Relaxed structures: amorphous SiO2/HfO2 with an oxide layer of 50% Rb and 50% Y

Each slab has the added oxide between SiO2 below and HfO2 above. Learned potentials melted, quenched and relaxed it. DFT then relaxed only its middle, for up to 12 steps.

A slab (Hf24O104Rb4Si24Y4), relaxed in r2SCAN:
160
Lattice="10.5 0 0 0 10.5 0 0 0 30" pbc="T T F"
O 1.498 8.148 5.479
O 4.139 8.991 5.608
O 9.318 9.075 5.581
O 6.758 9.815 5.848
O 3.448 6.298 5.899
Si 2.994 7.885 6.082
Si 0.307 8.926 6.27
O 0.81 10.486 6.373
Si 5.265 9.789 6.535
Si 8.231 9.89 6.507
O 5.073 0.924 6.709
O 8.931 0.849 6.898
O 4.364 3.748 6.939
O 0.397 2.699 7.151
Si 3.603 5.219 7.159
Si 0.012 1.104 7.261
Si 4.455 2.186 7.546
O 2.082 4.79 7.59
O 2.952 1.601 7.744
O 2.825 8.132 7.689
O 10.45 8.149 7.688
O 5.263 8.869 7.912
O 8.076 9.159 7.94
Si 1.056 3.74 8.26
O 4.382 6.175 8.267
O 8.307 6.559 8.359
Si 4.171 7.804 8.548
Si 9.045 8.014 8.518
O 0.596 0.721 8.759
O 5.297 2.321 8.945
Si 2.056 1.378 9.078
O 6.665 4.502 9.06
O 10.365 4.466 9.066
O 1.91 2.913 9.498
Si 7.54 5.769 9.535
Si 5.666 3.598 9.939
O 4.027 7.671 10.129
O 9.3 8.33 10.116
O 6.401 6.782 10.199
O 2.765 0.444 10.251
O 4.594 4.78 10.476
Si 4.925 6.388 10.713
O 8.375 5.359 10.808
O 1.325 8.796 10.816
O 6.192 2.928 11.306
Si 10.42 8.164 11.274
Si 2.304 9.924 11.432
O 0.116 6.595 11.633
Rb 2.154 4.34 11.791
Rb 6.778 10.204 11.851
Si 9.404 5.505 12
O 9.98 3.995 12.245
O 3.508 9.189 12.238
O 4.636 6.674 12.274
O 1.507 0.243 12.596
O 9.607 1.26 12.616
O 9.967 9.054 12.644
Si 6.201 2.917 12.963
Si 4 7.897 13.115
Si 9.383 2.808 13.197
Si 0.015 0.058 13.255
O 8.728 6.148 13.286
O 7.788 2.953 13.371
O 5.486 1.64 13.543
O 5.59 4.327 13.547
O 2.755 7.216 13.938
O 5.132 8.551 14.028
O 10.165 2.937 14.569
O 3.2 4.457 14.583
Y 8.989 7.698 14.64
O 7.528 9.341 14.647
O 0.072 0.032 14.855
Si 4.846 4.567 14.975
Rb 3.596 0.412 15.099
Si 2.948 6.035 15.089
Si 6.259 8.494 15.244
O 6.984 7.05 15.448
O 4.53 6.133 15.529
Rb 7.006 1.242 15.924
O 1.733 6.169 16.09
O 5.695 3.879 16.15
O 9.394 6.236 16.206
Y 0.067 1.91 16.337
O 5.531 9.107 16.525
Y 7.428 5.321 16.759
O 1.506 3.365 16.987
O 9.133 3.653 17.07
Hf 0.293 5.189 17.095
O 10.436 1.668 18.546
O 0.278 6.807 18.54
O 7.435 6.905 18.453
O 3.749 1.831 18.642
Y 5.364 8.366 18.628
O 7.124 1.85 18.711
O 3.474 7.039 18.664
O 0.144 9.399 18.746
O 3.402 9.623 18.693
O 3.72 4.322 18.824
O 7.079 4.347 18.768
O 7.405 9.561 18.758
Hf 2.076 3.073 18.989
O 0.21 4.276 18.969
Hf 8.846 3.005 19.103
Hf 1.925 8.249 19.149
Hf 8.922 8.267 19.114
Hf 5.393 3.023 19.158
Hf 0.126 0.398 20.232
Hf 3.655 0.408 20.227
Hf 7.136 0.4 20.268
O 1.852 1.55 20.338
Hf 7.154 5.739 20.282
Hf 3.698 5.76 20.261
O 5.472 6.805 20.321
Hf 0.211 5.697 20.392
O 8.906 1.534 20.542
O 8.957 6.849 20.543
O 5.396 1.602 20.556
O 1.884 6.874 20.637
O 5.393 9.608 20.621
O 1.964 4.315 20.722
O 8.873 4.301 20.721
O 5.442 4.301 20.755
O 1.881 9.549 20.752
O 8.954 9.51 20.756
O 0.168 0.208 22.41
O 3.653 0.201 22.404
O 7.173 0.203 22.409
O 0.17 5.457 22.405
O 3.67 5.454 22.408
O 7.151 5.456 22.41
O 0.164 2.934 22.607
O 3.662 2.924 22.591
O 7.158 2.93 22.597
O 0.168 8.181 22.597
O 3.666 8.177 22.599
O 7.17 8.181 22.607
Hf 1.916 4.048 22.888
Hf 5.408 4.05 22.892
Hf 8.911 4.045 22.89
Hf 1.917 9.298 22.89
Hf 5.416 9.291 22.889
Hf 8.92 9.299 22.896
Hf 0.164 1.462 23.994
Hf 3.66 1.461 23.986
Hf 7.161 1.464 23.988
Hf 0.168 6.714 23.988
Hf 3.665 6.71 23.992
Hf 7.165 6.71 23.994
O 1.912 0.17 24.366
O 5.411 0.17 24.352
O 8.918 0.171 24.367
O 1.918 2.612 24.416
O 5.408 2.61 24.416
O 8.906 2.611 24.416
O 1.918 5.42 24.36
O 5.41 5.418 24.37
O 8.913 5.42 24.356
O 1.915 7.862 24.418
O 5.415 7.86 24.419
O 8.92 7.86 24.419

A slab (Hf24O104Rb4Si24Y4), relaxed in r2SCAN:
160
Lattice="10.5 0 0 0 10.5 0 0 0 29" pbc="T T F"
O 9.98 6.447 5.003
O 8.835 9.25 5.024
O 1.002 4.284 5.349
O 8.344 1.584 5.43
Si 9.176 7.733 5.642
O 8.813 4.104 5.745
O 4.013 0.08 5.805
O 3.7 4.014 5.767
Si 10.143 5.045 5.844
O 7.734 7.048 5.834
O 5.351 8.254 5.797
O 2.123 1.965 5.87
Si 8.335 0.041 5.953
O 6.27 3.27 6.015
Si 2.203 3.553 6.175
O 1.362 9.98 6.229
Si 7.845 2.907 6.266
O 6.756 10.362 6.292
O 5.545 5.747 6.385
Si 5.262 9.753 6.421
Si 2.582 0.539 6.457
Si 6.294 7.138 6.515
Si 5.084 4.227 6.583
O 10.095 8.07 6.938
O 9.394 0.018 7.208
Si 0.196 9.522 7.294
O 10.331 5.324 7.446
O 1.98 3.914 7.763
O 7.871 2.614 7.881
O 4.989 9.603 8.008
O 2.798 0.661 8.056
O 6.611 7.559 8.062
O 4.756 4.007 8.153
Si 0.583 4.335 8.493
O 10.26 2.956 8.665
O 0.914 9.46 8.742
Si 6.025 8.792 8.991
Si 8.758 2.674 9.239
Si 2.135 10.379 9.303
O 3.145 5.553 9.524
Si 4.344 4.456 9.681
O 7.171 9.682 9.696
O 0.656 5.115 9.886
Rb 9.006 7.129 9.96
O 3.145 9.327 10.015
O 8.468 1.333 10.079
O 8.499 3.959 10.194
O 5.378 7.933 10.151
O 1.553 0.822 10.473
O 5.778 1.214 10.529
O 4.008 3.107 10.495
Si 1.94 5.807 10.578
O 5.318 5.352 10.721
O 1.525 7.376 10.692
Si 7.232 0.48 10.771
Si 2.655 8.403 11.262
Si 5.229 6.935 11.379
Si 4.712 1.99 11.5
Si 9.069 4.059 11.789
O 0.028 3.293 11.908
O 3.803 7.518 11.949
Si 2.025 0.523 12.018
O 2.359 5.314 12.003
O 3.579 0.949 12.067
O 8.986 5.6 12.218
O 7.45 0.182 12.32
O 1.963 9.406 12.327
O 8.035 3.137 12.63
O 6.271 6.868 12.555
O 5.431 2.641 12.755
Y 6.37 4.659 12.946
O 0.975 1.131 13.062
Si 0.73 2.741 13.268
O 2.269 3.259 13.33
Si 2.723 4.819 13.524
Rb 10.378 7.532 13.803
O 4.287 4.924 13.89
Y 7.353 1.608 14.16
O 1.72 5.617 14.515
O 10.428 3.135 14.59
O 6.85 3.741 14.897
Rb 6.024 8.566 15.1
O 8.812 0.998 15.731
O 5.895 1.47 15.938
Y 4.749 3.83 15.944
O 2.69 3.535 15.957
Hf 0.926 4.325 15.957
O 9.626 5.664 15.958
O 6.347 5.941 16.186
Hf 7.921 4.729 16.255
Rb 2.637 0.925 16.673
Hf 9.504 1.459 17.502
O 0.326 3.015 17.494
O 7.839 3.038 17.584
O 4.297 5.324 17.743
O 1.172 5.396 17.702
O 7.653 8.044 17.776
Hf 6.288 1.544 17.889
O 4.647 2.707 17.863
O 4.375 7.887 17.886
O 1.186 7.966 17.877
O 0.256 0.068 18.048
O 7.904 5.514 18.107
Y 9.761 6.765 18.087
Hf 6.063 6.567 18.194
Hf 2.716 6.59 18.329
O 8.086 0.544 18.61
O 5.771 10.291 18.743
O 2.77 10.335 19.176
Hf 7.713 9.232 19.344
Hf 1.053 9.325 19.34
Hf 0.885 3.909 19.379
Hf 4.303 3.929 19.439
Hf 7.979 4.027 19.526
Hf 4.309 9.193 19.472
O 6.035 5.159 19.646
O 9.811 5.213 19.641
O 2.648 5.223 19.743
O 9.596 8.342 19.749
O 9.614 2.668 19.835
O 6.295 2.618 19.857
O 2.585 2.738 19.874
O 2.671 7.864 19.946
O 6.139 7.937 19.912
O 0.889 3.843 21.541
O 4.388 3.842 21.544
O 7.892 3.846 21.546
O 0.894 9.093 21.553
O 4.403 9.096 21.552
O 7.898 9.097 21.556
O 0.894 1.319 21.735
O 4.394 1.32 21.741
O 7.894 1.323 21.748
O 0.894 6.572 21.739
O 4.394 6.572 21.739
O 7.894 6.573 21.746
Hf 2.643 2.437 22.026
Hf 6.143 2.438 22.032
Hf 9.645 2.438 22.029
Hf 2.645 7.688 22.034
Hf 6.146 7.689 22.038
Hf 9.646 7.692 22.039
Hf 0.892 5.101 23.124
Hf 4.39 5.102 23.125
Hf 7.892 5.103 23.13
Hf 0.896 10.356 23.131
Hf 4.395 10.354 23.133
Hf 7.896 10.355 23.137
O 2.641 3.813 23.494
O 6.141 3.812 23.499
O 9.643 3.814 23.498
O 2.647 9.063 23.503
O 6.146 9.066 23.508
O 9.646 9.065 23.511
O 2.642 1.006 23.557
O 6.142 1.005 23.561
O 9.649 1.006 23.558
O 2.643 6.252 23.555
O 6.14 6.252 23.561
O 9.645 6.253 23.559

A slab (Hf24O104Rb4Si24Y4), relaxed in r2SCAN:
160
Lattice="10.5 0 0 0 10.5 0 0 0 29" pbc="T T F"
O 6.786 10.088 5.06
O 1.712 0.873 5.188
O 9.535 0.22 5.265
O 4.285 0.281 5.253
O 4.627 8.132 5.319
O 7.779 2.079 5.619
O 3.583 2.873 5.612
O 4.343 5.45 5.567
O 2.183 6.984 5.635
Si 5.308 9.598 5.67
Si 8.001 0.454 5.798
Si 3.167 1.306 5.821
O 9.868 6.897 5.944
Si 0.483 0.132 6
Si 3.774 6.914 6.031
O 8.024 4.979 6.211
O 0.832 9.074 6.273
Si 4.42 4.039 6.395
Si 0.841 7.464 6.422
Si 7.532 3.424 6.543
O 5.934 3.531 6.601
Si 8.569 6.41 6.833
O 7.524 7.674 7.075
O 5.565 9.463 7.268
O 7.997 10.326 7.327
O 0.487 0.898 7.447
O 3.092 1.121 7.426
O 3.866 6.94 7.675
Si 7.041 9.083 7.829
O 8.294 2.97 7.894
O 3.903 4.361 7.909
O 1.005 6.893 7.946
O 9.058 6.115 8.344
Si 1.804 0.98 8.391
Si 3.947 5.738 8.782
O 2.062 9.914 8.978
O 6.336 1.604 9.087
Si 7.85 1.927 9.074
Si 10.298 6.847 9.058
O 7.048 9.1 9.429
O 9.886 8.332 9.626
O 1.633 1.837 9.742
O 5.338 5.897 9.683
O 4.507 9.357 9.789
O 2.789 5.656 9.899
O 8.954 1.594 10.091
Si 2.976 9.462 10.23
O 0.124 5.921 10.328
Rb 4.543 2.59 10.644
Si 5.917 9.314 10.575
O 2.604 8.027 10.96
Si 9.888 9.031 11.104
Si 1.397 1.061 11.223
Si 5.672 6.351 11.24
O 0.283 10.345 11.176
O 2.792 0.138 11.348
Si 2.83 6.454 11.317
O 5.959 7.92 11.411
O 5.895 0.048 11.62
O 8.454 9.267 11.832
O 6.887 5.524 11.909
Si 0.135 6.269 11.9
O 4.245 6.09 12.021
O 0.018 7.869 12.098
O 1.678 5.925 12.345
O 1.228 2.039 12.415
Rb 9.014 2.418 12.554
O 9.482 5.469 12.664
Si 5.848 0.442 13.217
Si 7.928 5.739 13.204
O 6.287 1.973 13.414
Si 8.211 8.891 13.423
O 7.846 7.313 13.592
Rb 1.926 9.221 13.9
O 6.906 9.808 13.891
O 4.511 0.136 14.055
Rb 2.456 3.581 14.2
O 7.675 4.635 14.306
O 9.419 9.376 14.351
Y 6.403 3.174 15.278
O 4.854 4.604 15.424
O 3.962 7.782 15.426
Y 5.241 9.454 15.768
O 7.082 1.194 16.288
O 2.122 5.199 16.333
Y 8.647 10.073 16.273
Hf 3.909 6.076 16.354
O 7.113 8.563 16.415
O 0.012 9.917 17.757
O 0.202 3.196 17.93
O 5.386 6.396 17.887
O 5.397 10.06 17.93
O 5.523 3.155 17.974
O 2.7 9.958 18.041
O 2.796 3.139 18.102
O 7.972 3.201 18.103
O 0.296 6.674 18.09
O 2.868 6.843 18.108
Hf 1.434 4.801 18.217
Y 1.462 1.364 18.283
O 7.922 6.522 18.251
O 7.908 10.105 18.341
Hf 6.7 1.415 18.374
Hf 6.769 8.273 18.427
Hf 1.409 8.354 18.497
Hf 6.715 4.823 18.582
Hf 4.082 3.08 19.604
Hf 9.393 3.122 19.585
Hf 9.415 6.585 19.65
Hf 4.062 10.087 19.577
Hf 4.088 6.581 19.692
Hf 9.376 10.118 19.71
O 5.214 1.328 19.758
O 10.445 1.325 19.796
O 10.48 4.852 19.83
O 5.229 8.298 19.773
O 5.256 4.84 19.949
O 0.024 8.415 19.948
O 2.7 4.914 19.996
O 2.753 1.317 20.079
O 7.938 1.427 20.067
O 7.978 4.818 20.145
O 7.996 8.325 20.098
O 2.695 8.362 20.127
O 3.868 3.108 21.768
O 9.119 3.104 21.764
O 3.869 6.607 21.766
O 9.118 6.603 21.764
O 3.868 10.105 21.767
O 9.117 10.103 21.765
O 1.34 3.104 21.963
O 6.59 3.103 21.961
O 1.34 6.606 21.961
O 6.589 6.604 21.96
O 1.34 10.106 21.962
O 6.589 10.104 21.96
Hf 7.702 1.354 22.247
Hf 7.703 4.854 22.247
Hf 2.454 8.356 22.249
Hf 7.702 8.355 22.247
Hf 2.452 1.355 22.251
Hf 2.453 4.857 22.25
Hf 10.365 6.603 23.35
Hf 5.117 3.104 23.352
Hf 10.365 3.103 23.35
Hf 5.116 6.603 23.35
Hf 5.116 10.103 23.351
Hf 10.366 10.103 23.351
O 3.819 1.357 23.725
O 9.068 1.357 23.722
O 3.819 4.861 23.726
O 9.069 4.856 23.723
O 3.819 8.357 23.726
O 9.069 8.355 23.722
O 1.011 1.353 23.774
O 6.261 1.354 23.773
O 1.01 4.854 23.772
O 6.261 4.853 23.772
O 1.011 8.354 23.774
O 6.262 8.353 23.77

A slab (Hf24O104Rb4Si24Y4), relaxed in r2SCAN:
160
Lattice="10.5 0 0 0 10.5 0 0 0 29" pbc="T T F"
O 10.209 9.089 5.201
O 7.659 10.104 5.191
O 9.969 1.146 5.288
O 5.818 1.536 5.306
O 5.078 9.391 5.266
O 4.571 6.675 5.382
O 2.568 8.235 5.401
O 1.618 2.688 5.551
Si 9.177 10.267 5.721
Si 6.171 0 5.767
O 4.926 4.071 5.753
O 2.42 5.132 5.793
O 7.561 3.459 5.941
Si 4.148 8.184 5.855
Si 1.2 8.951 5.915
O 1.77 10.483 5.927
Si 0.911 1.338 6.057
Si 6.017 2.934 6.145
Si 4.015 5.354 6.17
Si 1.333 4.062 6.386
O 10.188 4.301 6.393
Si 8.727 3.839 7.03
O 0.701 8.116 7.219
O 6.209 0.022 7.397
O 9.097 10.41 7.361
O 4.386 8.223 7.478
O 0.667 1.459 7.657
O 5.759 2.565 7.716
O 4.184 5.686 7.779
O 1.819 3.884 7.907
O 8.077 5.046 7.891
O 8.884 2.545 8.003
Si 9.695 1.157 8.247
Si 5.887 1.155 8.507
Si 4.749 7.035 8.538
O 6.361 6.863 8.748
Si 0.97 7.788 8.754
O 1.517 6.275 8.927
Si 7.245 5.527 9.232
O 2.142 8.851 9.185
O 4.531 0.839 9.32
Si 1.497 4.681 9.256
O 7.107 1.247 9.556
O 9.82 0.578 9.716
O 0.012 4.261 9.685
O 10.316 8.022 9.894
O 4.151 7.464 10.006
O 6.149 4.722 10.131
O 2.596 4.227 10.332
O 8.462 5.722 10.315
Rb 7.527 8.877 10.386
Si 2.984 8.508 10.525
O 8.414 3.03 10.696
Si 9.293 4.356 10.751
Si 4.462 0.706 10.95
Si 7.25 1.746 11.164
O 3.615 9.823 11.236
Si 9.95 0.724 11.307
O 3.593 1.975 11.516
Si 0.233 8.236 11.507
O 5.937 0.529 11.552
O 1.869 7.901 11.574
O 0.454 1.938 11.665
Si 3.211 3.566 11.673
Si 6.062 4.412 11.782
O 0.149 9.857 11.817
O 8.446 0.835 11.916
O 6.348 2.834 11.968
O 4.452 4.476 12.137
O 10.055 4.462 12.203
O 9.762 7.486 12.495
Si 0.469 3.198 12.708
O 2.041 3.641 12.812
O 6.951 5.288 12.766
Rb 2.205 0.193 13.694
Y 8.268 6.684 14.035
O 10.476 2.689 14.118
O 6.284 6.706 15.036
O 7.383 2.527 15.091
Hf 9.255 1.786 15.443
Rb 1.002 5.214 15.364
O 5.14 9.764 15.433
O 0.166 0.211 15.558
Y 6.454 4.451 15.619
O 8.548 5.356 15.663
O 9.273 7.839 15.835
O 3.469 6.952 16.08
Hf 5.237 7.976 16.173
O 8.163 0.155 16.262
Y 6.116 1.068 16.323
O 4.776 3.18 16.551
Hf 9.692 9.576 16.829
O 9.843 2.854 16.893
Rb 2.875 10.361 16.946
Hf 8.466 6.715 17.377
O 6.893 7.978 17.401
O 7.128 4.999 17.792
O 1.433 8.339 17.758
O 7.355 2.137 17.898
O 1.988 5.02 17.892
O 2.246 2.071 17.967
Hf 2.935 6.947 17.972
Hf 3.548 3.57 18.134
O 4.409 8.253 18.167
O 5.352 0.403 18.328
Hf 8.695 3.58 18.331
O 9.696 5.448 18.463
O 9.392 8.213 18.539
O 10.419 0.115 18.555
O 4.369 5.55 18.667
Y 6.196 8.786 19.35
Hf 1.042 1.598 19.445
Hf 6.312 1.618 19.525
O 4.937 3.177 19.499
Hf 0.618 8.794 19.501
O 10.179 3.155 19.603
Hf 0.835 4.955 19.575
Hf 6.056 5.066 19.592
O 1.704 6.887 19.928
O 7.049 6.781 19.992
O 2.166 3.466 20.066
O 7.435 3.504 20.061
O 1.941 10.335 20.059
O 7.345 10.471 20.108
O 0.81 1.633 21.686
O 6.06 1.636 21.69
O 0.815 5.136 21.688
O 6.064 5.134 21.689
O 0.813 8.638 21.689
O 6.063 8.637 21.69
O 3.338 1.635 21.888
O 8.589 1.634 21.885
O 3.342 5.133 21.886
O 8.591 5.135 21.883
O 3.341 8.635 21.886
O 8.59 8.635 21.892
Hf 2.228 3.385 22.172
Hf 7.477 3.384 22.172
Hf 2.23 6.884 22.172
Hf 7.479 6.884 22.174
Hf 2.228 10.384 22.171
Hf 7.478 10.385 22.175
Hf 4.813 1.634 23.277
Hf 10.065 1.633 23.273
Hf 4.816 5.133 23.276
Hf 10.064 5.133 23.273
Hf 4.815 8.635 23.275
Hf 10.067 8.633 23.277
O 0.86 3.384 23.643
O 6.111 3.383 23.646
O 0.862 6.886 23.644
O 6.112 6.883 23.646
O 0.863 10.386 23.645
O 6.111 10.386 23.648
O 3.669 3.385 23.701
O 8.919 3.385 23.696
O 3.671 6.885 23.698
O 8.921 6.882 23.7
O 3.67 10.385 23.699
O 8.921 10.386 23.701

A slab (Hf24O104Rb4Si24Y4), relaxed in r2SCAN:
160
Lattice="10.5 0 0 0 10.5 0 0 0 30" pbc="T T F"
O 7.376 3.233 5.263
O 6.539 0.26 5.672
Si 7.037 1.801 6.049
O 9.09 5.178 6.164
O 6.461 5.6 6.218
Si 7.638 4.477 6.304
O 8.537 1.467 6.576
O 10.352 9.984 6.633
O 4.227 7.091 6.677
O 6.605 8.215 6.736
O 5.668 2.308 6.788
O 0.634 2.072 6.857
O 10.481 7.232 6.892
Si 6.073 9.755 6.888
Si 5.798 6.813 7.047
O 4.453 9.65 7.025
Si 9.944 0.983 7.163
O 2.06 8.692 7.158
O 3.15 3.108 7.254
O 0.946 4.693 7.265
Si 10.15 5.696 7.289
Si 0.469 8.68 7.409
Si 3.575 8.362 7.495
Si 1.544 3.213 7.594
O 7.687 3.846 7.802
Si 4.573 2.698 7.914
O 6.627 10.364 8.304
O 5.784 6.479 8.654
O 9.738 0.863 8.763
O 5.279 3.87 8.829
O 9.519 5.755 8.782
O 4.537 1.378 8.87
O 0.088 8.867 8.991
O 3.736 7.984 9.084
O 1.504 2.949 9.182
Si 6.876 3.673 9.187
Si 5.978 0.838 9.435
O 6.994 2.116 9.581
O 3.159 5.231 9.58
Si 4.377 6.41 9.559
Si 0.104 10.368 9.725
O 1.672 0.342 9.816
Si 8.683 5.835 10.215
Si 2.365 3.896 10.283
O 7.639 4.538 10.29
O 7.66 7.069 10.474
O 3.239 2.595 10.847
O 5.961 0.456 10.996
Si 2.493 1.126 11.027
O 5.049 6.177 11.007
O 5.555 8.524 11.135
O 10.021 10.293 11.243
O 1.449 4.455 11.438
O 9.741 5.751 11.395
Si 6.353 7.123 11.525
Rb 1.84 8.008 11.503
O 3.533 10.447 11.49
Si 5.041 9.879 11.785
O 1.329 1.449 12.104
Rb 7.181 2.779 12.51
Si 0.362 5.162 12.487
Si 0.029 0.589 12.618
O 6.74 6.835 13.002
O 1.026 6.338 13.274
O 9.435 1.421 13.404
O 10.101 4.054 13.377
O 5.227 9.694 13.36
O 0.712 9.998 13.643
O 3.121 0.281 14.401
Rb 9.22 7.458 14.502
Si 4.67 10.447 14.698
O 5.574 1.28 14.751
Si 1.574 0.186 14.877
Hf 9.814 2.868 14.964
O 1.142 1.736 15.114
Rb 5.017 6.444 15.082
O 7.834 3.288 15.219
Hf 6.169 2.629 16.045
O 4.574 3.756 15.981
O 4.769 9.488 15.992
O 0.444 4.177 16.125
O 8.646 9.61 16.243
O 1.394 9.831 16.217
Y 2.547 3.106 16.426
O 9.672 2.137 17.083
Y 6.803 9.389 17.148
O 6.552 7.253 17.315
O 3.322 1.361 17.459
O 6.614 1.379 17.465
Y 9.993 10.44 17.593
Y 3.075 9.635 17.68
Hf 10.158 3.847 17.987
O 1.805 3.421 18.502
O 0.438 8.52 18.594
O 8.302 4.718 18.664
O 5.095 5.217 18.916
O 0.508 5.804 18.923
O 5.031 10.072 18.895
O 1.498 0.291 19.008
Hf 6.786 6.277 18.963
O 8.062 10.127 18.96
O 8.674 7.35 19.35
Si 10.316 7.213 19.376
Hf 6.489 1.142 19.456
Hf 2.902 1.724 19.463
O 4.888 2.384 19.701
O 3.043 8.461 19.733
O 10.234 3.189 19.905
O 6.319 7.848 20.263
O 7.625 2.339 20.409
Hf 1.329 4.482 20.535
Hf 1.303 9.424 20.537
Hf 4.655 4.27 20.571
Hf 4.761 9.063 20.607
Hf 8.38 9.072 20.642
Hf 8.471 4.045 20.652
O 2.785 3.083 20.868
O 0.011 7.828 20.889
O 6.628 5.106 21.012
O 3.076 5.526 21.049
O 9.969 10.355 21.02
O 3.096 0.174 21.062
O 6.552 10.343 21.096
O 10.05 5.279 21.223
O 1.32 4.128 22.74
O 4.814 4.129 22.739
O 8.317 4.133 22.734
O 1.315 9.379 22.737
O 4.823 9.38 22.735
O 8.314 9.381 22.737
O 1.316 1.404 22.937
O 4.82 1.404 22.93
O 8.318 1.409 22.921
O 1.32 6.654 22.932
O 4.817 6.656 22.928
O 8.317 6.657 22.93
Hf 3.067 0.291 23.22
Hf 6.57 0.289 23.219
Hf 10.065 0.291 23.22
Hf 3.068 5.539 23.224
Hf 6.566 5.541 23.219
Hf 10.067 5.542 23.22
Hf 1.317 2.877 24.324
Hf 4.819 2.874 24.321
Hf 8.317 2.875 24.316
Hf 1.318 8.125 24.32
Hf 4.819 8.125 24.319
Hf 8.316 8.126 24.321
O 3.069 1.726 24.747
O 6.572 1.724 24.744
O 10.062 1.727 24.747
O 3.067 4.167 24.698
O 6.566 4.166 24.69
O 10.066 4.169 24.691
O 3.069 6.978 24.747
O 6.566 6.975 24.746
O 10.067 6.977 24.746
O 3.068 9.418 24.689
O 6.567 9.418 24.695
O 10.062 9.418 24.692

A slab (Hf24O104Rb4Si24Y4), relaxed in r2SCAN:
160
Lattice="10.5 0 0 0 10.5 0 0 0 29" pbc="T T F"
O 6.931 1.698 5.045
O 6.355 4.455 5.275
O 7.755 9.486 5.27
O 8.863 3.273 5.395
O 6.727 7.056 5.545
O 9.401 7.14 5.633
Si 7.271 3.165 5.69
Si 6.895 0.259 5.847
O 5.298 10.439 5.849
O 0.881 2.665 5.883
Si 8.002 7.991 5.931
O 4.234 6.1 5.96
Si 5.842 5.8 6.09
O 1.516 6.285 6.098
O 3.029 1.208 6.467
Si 10.006 3.238 6.532
O 3.01 3.944 6.49
Si 10.464 6.344 6.639
Si 2.876 5.554 6.683
Si 2.219 2.569 6.801
O 10.113 4.796 6.978
Si 4.367 0.51 7.053
O 7.133 3.147 7.302
O 7.339 0.576 7.406
O 8.03 8.326 7.516
O 6.109 5.636 7.677
O 9.803 2.257 7.85
O 5.075 1.674 7.955
O 4.183 9.731 8.015
O 10.271 7.116 8.062
Si 6.678 1.872 8.173
O 2.779 5.827 8.283
O 1.797 2.549 8.381
Si 8.895 7.682 8.721
Si 0.342 2.181 9.071
O 5.598 7.685 9.131
Si 6.396 6.253 9.181
Si 4.421 8.775 9.278
O 7.991 6.58 9.404
O 3.004 8.063 9.519
O 0.251 0.714 9.744
O 9.317 8.888 9.734
O 6.75 1.92 9.769
Si 2.526 6.534 9.769
Rb 4.218 3.399 9.928
O 10.458 3.393 10.04
O 6.168 5.292 10.415
O 1.136 6.461 10.508
O 4.746 9.751 10.543
Si 9.77 10.185 10.576
O 3.596 5.822 10.805
O 8.452 0.495 11.037
Si 7.423 1.694 11.249
Si 9.665 3.681 11.427
O 8.096 3.152 11.464
O 9.436 5.235 11.743
O 2.507 9.52 11.881
O 10.483 9.723 11.934
Si 4.104 9.311 11.977
O 4.586 7.795 12.242
Si 4.022 6.242 12.356
O 6.439 1.458 12.504
O 10.442 2.816 12.517
Y 7.206 5.455 12.47
Y 0.675 6.331 12.634
Si 1.285 9.761 12.902
O 5.096 5.22 13.002
O 4.522 10.371 13.092
Rb 2.908 2.862 13.167
O 2.74 6.218 13.281
Si 5.754 0.637 13.797
O 1.169 8.365 13.752
O 1.414 0.447 13.94
O 6.854 7.117 13.965
O 0.893 4.676 14.113
O 8.313 4.468 14.184
O 6.796 9.97 14.304
Hf 9.922 3.319 14.43
O 9.652 7.1 14.448
O 5.121 1.638 14.888
Si 6.59 8.44 14.891
O 9.571 1.455 14.989
Si 0.37 7.934 15.118
O 5.039 8.365 15.438
O 1.446 2.644 15.809
Hf 8.548 5.895 15.825
Y 5.07 6.05 15.825
Hf 0.643 0.73 15.865
Hf 1.648 4.863 16.025
O 1.192 6.85 15.983
O 3.618 4.31 16.075
O 7.608 8.06 16.126
O 0.153 9.207 16.079
O 9.924 4.346 16.285
O 6.849 5.183 16.391
O 3.013 0.166 16.494
Hf 3.714 2.043 16.552
Rb 7.524 2.396 16.728
Hf 4.226 8.984 17.406
O 10.06 1.308 17.642
O 9.102 6.667 17.707
O 5.407 7.234 17.749
O 5.175 1.871 17.802
O 2.758 7.883 17.808
O 1.426 4.773 17.984
O 2.371 2.172 18.171
Hf 7.307 8.014 18.19
Y 0.66 8.07 18.189
O 6.192 9.707 18.203
Hf 0.404 3.1 18.285
O 8.869 9.245 18.726
O 9.341 3.954 19.109
O 3.924 9.992 19.204
O 0.874 9.945 19.284
Hf 5.658 0.76 19.44
Rb 3.946 4.712 19.387
Hf 9.471 0.419 19.477
Hf 2.392 0.738 19.595
Hf 9.26 5.836 19.61
O 7.599 1.335 19.824
O 7.602 6.957 19.94
O 0.543 1.93 20.035
O 0.354 6.927 19.993
O 4.085 1.861 20.161
O 2.299 0.538 21.689
O 5.802 0.538 21.689
O 9.297 0.532 21.686
O 2.293 5.787 21.687
O 5.8 5.789 21.684
O 9.302 5.782 21.685
O 2.3 3.063 21.878
O 5.799 3.064 21.875
O 9.299 3.058 21.881
O 2.299 8.313 21.878
O 5.799 8.315 21.876
O 9.301 8.309 21.878
Hf 0.549 1.944 22.17
Hf 4.049 1.947 22.17
Hf 7.548 1.945 22.171
Hf 0.548 7.193 22.171
Hf 4.048 7.198 22.168
Hf 7.548 7.196 22.166
Hf 2.299 4.53 23.269
Hf 5.799 4.531 23.266
Hf 9.299 4.53 23.27
Hf 2.299 9.78 23.271
Hf 5.8 9.781 23.269
Hf 9.299 9.778 23.269
O 0.547 0.57 23.641
O 4.049 0.572 23.641
O 7.55 0.572 23.645
O 0.546 5.82 23.646
O 4.047 5.822 23.637
O 7.548 5.823 23.637
O 0.55 3.379 23.696
O 4.05 3.381 23.695
O 7.546 3.382 23.696
O 0.55 8.629 23.697
O 4.05 8.63 23.697
O 7.548 8.63 23.693
